Relaxed crystal structures

K2IrBr6 (I4/m), relaxed in r2SCAN+rVV10:
{"group": "I4/m", "cell": {"a": 6.854, "c": 11.146}, "sites": [["K", "4d", 0, 0.5, 0.25], ["Ir", "2a", 0, 0, 0], ["Br", "4e", 0, 0, 0.2253], ["Br", "8h", 0.1972, 0.3012, 0]]}

KFeBr4 (I41/a), relaxed in r2SCAN+rVV10:
{"group": "I4_1/a", "origin": 2, "cell": {"a": 6.944, "c": 16.264}, "sites": [["K", "4b", 0, 0.25, 0.625], ["Fe", "4a", 0, 0.25, 0.125], ["Br", "16f", 0.1372, 0.0039, 0.2048]]}

K2AgFeBr6 (P21/c), relaxed in r2SCAN+rVV10:
{"group": "P2_1/n", "cell": {"a": 7.233, "b": 7.55, "c": 10.389, "beta": 90.28}, "sites": [["Fe", "2a", 0, 0, 0], ["Ag", "2d", 0, 0, 0.5], ["K", "4e", 0.5253, 0.9253, 0.251], ["Br", "4e", 0.0801, 0.0051, 0.2395], ["Br", "4e", 0.7099, 0.186, 0.0401], ["Br", "4e", 0.1844, 0.2867, 0.9634]]}

K2CuFeBr6 (P21/c), relaxed in r2SCAN+rVV10:
{"group": "P2_1/n", "cell": {"a": 7.029, "b": 7.148, "c": 10.637, "beta": 90.6}, "sites": [["Fe", "2a", 0, 0, 0], ["Cu", "2d", 0, 0, 0.5], ["K", "4e", 0.5201, 0.9503, 0.2493], ["Br", "4e", 0.0494, -0.0044, 0.2375], ["Br", "4e", 0.7002, 0.2036, 0.025], ["Br", "4e", 0.2034, 0.301, 0.9795]]}

K2CuScBr6 (P21/c), no spin, relaxed in r2SCAN+rVV10:
{"group": "P2_1/n", "cell": {"a": 7.252, "b": 7.479, "c": 10.286, "beta": 90.2}, "sites": [["Sc", "2a", 0, 0, 0], ["Cu", "2d", 0, 0, 0.5], ["K", "4e", 0.5196, 0.9339, 0.2488], ["Br", "4e", 0.0756, 0.0062, 0.2525], ["Br", "4e", 0.7034, 0.2017, 0.0384], ["Br", "4e", 0.1993, 0.2946, 0.9639]]}

K2RuBr6 (C2/m), relaxed in r2SCAN+rVV10:
{"group": "C2/m", "cell": {"a": 9.554, "b": 10.823, "c": 6.976, "beta": 132.91}, "sites": [["K", "4g", 0, 0.2554, 0], ["Ru", "2c", 0, 0, 0.5], ["Br", "4h", 0, 0.2323, 0.5], ["Br", "4i", 0.1945, 0, 0.982], ["Br", "4i", 0.2956, 0, 0.5844]]}

K2FeAuBr6 (P-1), relaxed in r2SCAN+rVV10:
{"group": "P-1", "cell": {"a": 7.168, "b": 7.519, "c": 10.772, "alpha": 91.14, "beta": 91.12, "gamma": 95.43}, "sites": [["K", "2i", 0.0267, 0.4182, 0.7512], ["K", "2i", 0.4678, 0.9215, 0.7543], ["Fe", "1a", 0, 0, 0], ["Fe", "1h", 0.5, 0.5, 0.5], ["Au", "1b", 0, 0, 0.5], ["Au", "1e", 0.5, 0.5, 0], ["Br", "2i", 0.0742, 0.0138, 0.2291], ["Br", "2i", 0.1698, 0.7222, 0.9732], ["Br", "2i", 0.2188, 0.6688, 0.537], ["Br", "2i", 0.3064, 0.1846, 0.5417], ["Br", "2i", 0.3163, 0.2008, 0.9556], ["Br", "2i", 0.4157, 0.4842, 0.2716]]}

K2AgPdBr6 (P21/c), relaxed in r2SCAN+rVV10:
{"group": "P2_1/n", "cell": {"a": 7.177, "b": 7.503, "c": 10.472, "beta": 90.37}, "sites": [["Pd", "2a", 0, 0, 0], ["Ag", "2d", 0, 0, 0.5], ["K", "4e", 0.524, 0.9304, 0.2509], ["Br", "4e", 0.0633, -0.0061, 0.2391], ["Br", "4e", 0.7128, 0.1901, 0.0327], ["Br", "4e", 0.1999, 0.295, 0.9716]]}

K2CoBr4 (P21/m), relaxed in r2SCAN+rVV10:
{"group": "P2_1/m", "cell": {"a": 7.145, "b": 7.293, "c": 9.011, "beta": 108.8}, "sites": [["K", "2e", 0.7751, 0.25, 0.5731], ["K", "2e", 0.715, 0.25, 0.0493], ["Co", "2e", 0.2828, 0.25, 0.2043], ["Br", "2e", 0.1054, 0.25, 0.9288], ["Br", "2e", 0.0834, 0.25, 0.3722], ["Br", "4f", 0.5058, 0.996, 0.2651]]}

K2AgCoBr6 (P21/c), relaxed in r2SCAN+rVV10:
{"group": "P2_1/n", "cell": {"a": 7.209, "b": 7.369, "c": 10.392, "beta": 90.72}, "sites": [["Co", "2a", 0, 0, 0], ["Ag", "2d", 0, 0, 0.5], ["K", "4e", 0.5196, 0.9391, 0.2501], ["Br", "4e", 0.0654, -0.0012, 0.2365], ["Br", "4e", 0.7154, 0.1942, 0.0338], ["Br", "4e", 0.1985, 0.2876, 0.9712]]}
